Relaxed structures: Pnnm NiSb2(010) on P-3m1 Sb2Te(0001)

4 cells of NiSb2(010) on 5 of Sb2Te(0001), with [001] along [1-100]; the film is strained by +4.3% and −2.9% in the plane and −0.5% along its normal. The learned potential PET-MAD placed the film on the substrate, for up to three pairs of terminations. DFT then relaxed up to 6 Å on each side of the interface, with the rest of the substrate held and the rest of the film rigid, and the same atoms of each slab alone.

The interface (16 Ni, 62 Sb and 15 Te atoms), relaxed in r2SCAN+rVV10:
93
Lattice="0 7.4751 0 -10.7893 -3.7375 0 0 0 43.2" pbc="T T F"
Te -6.473 -1.245 7.431
Te -8.631 2.493 7.431
Te -4.315 2.493 7.431
Te 0 2.493 7.431
Te -2.158 6.23 7.431
Sb -8.627 -2.487 9.11
Sb -10.785 1.25 9.11
Sb -6.469 1.25 9.11
Sb -2.153 1.25 9.11
Sb -4.311 4.988 9.11
Te -8.631 0.002 11.073
Te -4.315 0.002 11.073
Te 0.001 0.002 11.073
Te -6.473 3.739 11.073
Te -2.157 3.739 11.073
Sb -6.474 -1.246 12.992
Sb -8.632 2.492 12.992
Sb -4.316 2.492 12.992
Sb 0 2.492 12.992
Sb -2.158 6.229 12.992
Te -8.632 -2.492 14.683
Te -6.474 1.246 14.683
Te -2.158 1.246 14.683
Te -4.316 4.983 14.683
Te 0 4.983 14.683
Sb -8.632 0 17.234
Sb -4.316 0 17.234
Sb 0 0 17.234
Sb -6.474 3.737 17.234
Sb -2.158 3.737 17.234
Sb -2.162 6.24 18.744
Sb -10.769 -1.228 18.787
Sb -6.486 -1.235 18.767
Sb -8.632 2.505 18.768
Sb -4.312 2.505 18.78
Sb -2.081 1.357 20.917
Sb -6.465 1.369 21.028
Sb -4.371 4.874 20.998
Sb -0.11 4.995 20.998
Sb -8.639 -2.599 21.105
Sb -4.226 0.031 22.327
Sb -8.662 0.042 22.405
Sb -0.083 0.022 22.65
Sb -2.215 3.747 22.611
Sb -6.418 3.768 22.803
Sb -9.396 1.975 24.732
Sb -4.153 2.041 24.669
Sb -9.563 -1.529 24.802
Sb -4.127 5.858 24.809
Ni -0.107 0.191 25.529
Ni -5.612 3.95 25.508
Ni -5.516 0.224 25.789
Ni -0.15 4.012 25.754
Sb -1.734 2.095 26.314
Sb -7.116 -1.627 26.362
Sb -7.08 2.07 26.412
Sb -1.703 5.855 26.393
Sb -4.335 3.967 27.748
Sb -9.729 3.961 27.773
Sb -9.745 0.238 27.91
Sb -4.341 0.228 27.93
Ni -8.22 -1.647 28.683
Ni -8.213 2.125 28.701
Ni -2.817 2.114 28.668
Ni -2.817 5.84 28.695
Sb -1.261 0.252 29.507
Sb -6.649 3.994 29.514
Sb -6.702 0.241 29.568
Sb -1.302 3.981 29.558
Sb -9.385 -1.618 30.933
Sb -9.385 2.12 30.933
Sb -3.991 2.12 30.933
Sb -3.991 5.857 30.933
Ni -5.521 0.251 31.785
Ni -0.126 0.251 31.785
Ni -5.521 3.988 31.785
Ni -0.126 3.988 31.785
Sb -7.035 -1.619 32.611
Sb -7.035 2.119 32.611
Sb -1.64 2.119 32.611
Sb -1.64 5.857 32.611
Sb -9.939 0.246 34.216
Sb -4.544 0.246 34.216
Sb -9.939 3.983 34.216
Sb -4.544 3.983 34.216
Ni -8.281 -1.624 34.711
Ni -8.281 2.114 34.711
Ni -2.886 2.114 34.711
Ni -2.886 5.851 34.711
Sb -7.004 0.246 35.807
Sb -1.61 0.246 35.807
Sb -7.004 3.983 35.807
Sb -1.61 3.983 35.807

The strained slab of Pnnm NiSb2(010) alone (16 Ni and 32 Sb atoms), relaxed in r2SCAN+rVV10:
48
Lattice="0 7.4751 0 -10.7893 -3.7375 0 0 0 25.6" pbc="T T F"
Sb -9.684 -1.66 7.225
Sb -9.684 2.077 7.226
Sb -4.29 2.077 7.225
Sb -4.289 5.815 7.225
Ni -5.608 0.213 8.292
Ni -0.213 0.213 8.292
Ni -5.608 3.95 8.292
Ni -0.213 3.95 8.292
Sb -7.264 -1.655 8.852
Sb -7.264 2.083 8.852
Sb -1.869 2.082 8.852
Sb -1.869 5.82 8.852
Sb -9.693 0.212 10.374
Sb -4.298 0.212 10.374
Sb -9.693 3.949 10.374
Sb -4.298 3.949 10.374
Ni -8.206 -1.651 11.261
Ni -8.206 2.086 11.261
Ni -2.812 2.086 11.261
Ni -2.811 5.824 11.261
Sb -6.653 0.226 12.093
Sb -1.258 0.226 12.093
Sb -6.653 3.963 12.093
Sb -1.258 3.963 12.093
Sb -9.373 -1.649 13.496
Sb -9.373 2.089 13.496
Sb -3.978 2.089 13.496
Sb -3.978 5.826 13.496
Ni -5.508 0.219 14.347
Ni -0.114 0.219 14.347
Ni -5.508 3.957 14.347
Ni -0.114 3.957 14.347
Sb -7.022 -1.65 15.173
Sb -7.022 2.088 15.173
Sb -1.628 2.088 15.173
Sb -1.628 5.825 15.173
Sb -9.927 0.215 16.778
Sb -4.532 0.215 16.778
Sb -9.927 3.952 16.778
Sb -4.532 3.952 16.778
Ni -8.269 -1.655 17.273
Ni -8.269 2.083 17.273
Ni -2.874 2.083 17.273
Ni -2.874 5.82 17.273
Sb -6.992 0.214 18.369
Sb -1.598 0.214 18.369
Sb -6.992 3.952 18.369
Sb -1.598 3.952 18.369

The interface (16 Ni, 62 Sb and 15 Te atoms), relaxed in r2SCAN+rVV10:
93
Lattice="0 7.4751 0 -10.7893 -3.7375 0 0 0 43.2" pbc="T T F"
Sb -10.785 -3.735 7.176
Sb -8.627 0.003 7.176
Sb -4.311 0.003 7.176
Sb -6.469 3.74 7.176
Sb -2.154 3.74 7.176
Sb -10.784 -1.238 8.692
Sb -6.468 -1.238 8.692
Sb -8.626 2.5 8.692
Sb -4.31 2.499 8.692
Sb -2.152 6.237 8.692
Sb -8.635 -2.494 10.993
Sb -6.477 1.243 10.993
Sb -2.162 1.243 10.993
Sb -4.319 4.981 10.993
Sb -0.004 4.981 10.993
Sb -8.632 0 12.507
Sb -4.316 0 12.507
Sb 0 0 12.507
Sb -6.474 3.737 12.507
Sb -2.158 3.737 12.507
Te -6.474 -1.246 15.058
Te -8.632 2.492 15.058
Te -4.316 2.492 15.058
Te 0 2.492 15.058
Te -2.158 6.229 15.058
Sb -8.632 -2.492 16.749
Sb -6.474 1.246 16.749
Sb -2.158 1.246 16.749
Sb -4.316 4.983 16.749
Sb 0 4.983 16.749
Te -8.637 0.017 18.65
Te -4.291 0.018 18.666
Te -0.014 0 18.744
Te -6.485 3.728 18.736
Te -2.165 3.741 18.706
Sb -6.444 -1.188 20.62
Sb -0.019 2.576 20.624
Sb -8.63 2.481 20.704
Sb -4.371 2.525 20.681
Sb -2.125 6.247 20.693
Te -8.578 -2.459 22.281
Te -6.48 1.248 22.43
Te -2.103 1.282 22.357
Te -4.396 5.002 22.362
Te -0.041 5.007 22.437
Sb -8.451 -0.374 24.901
Sb -2.987 3.327 24.936
Sb -3.07 -0.338 24.985
Sb -8.439 3.362 25.019
Ni -9.765 -2.23 26.015
Ni -9.794 1.49 25.955
Ni -4.378 1.522 25.99
Ni -4.375 5.218 25.957
Sb -6.019 -0.366 26.549
Sb -5.988 3.371 26.599
Sb -0.603 3.357 26.586
Sb -0.612 7.119 26.583
Sb -8.519 -2.232 28.126
Sb -8.515 1.512 28.071
Sb -3.131 1.512 28.112
Sb -3.115 5.244 28.076
Ni -7.013 -0.349 28.946
Ni -1.622 -0.354 28.957
Ni -7.01 3.383 28.966
Ni -1.619 3.388 28.961
Sb -5.474 1.524 29.809
Sb -0.082 1.527 29.814
Sb -5.46 5.269 29.788
Sb -0.067 5.267 29.79
Sb -8.18 -0.341 31.199
Sb -2.786 -0.341 31.199
Sb -8.18 3.396 31.199
Sb -2.786 3.396 31.199
Ni -9.71 -2.21 32.05
Ni -9.71 1.527 32.05
Ni -4.315 1.527 32.05
Ni -4.315 5.264 32.05
Sb -5.829 -0.342 32.877
Sb -5.829 3.395 32.877
Sb -0.435 3.395 32.877
Sb -0.435 7.133 32.877
Sb -8.734 -2.215 34.482
Sb -8.734 1.522 34.482
Sb -3.339 1.522 34.482
Sb -3.339 5.26 34.482
Ni -7.076 -0.347 34.977
Ni -1.681 -0.347 34.977
Ni -7.076 3.39 34.977
Ni -1.681 3.39 34.977
Sb -5.799 1.522 36.073
Sb -0.405 1.522 36.073
Sb -5.799 5.26 36.073
Sb -0.405 5.26 36.073
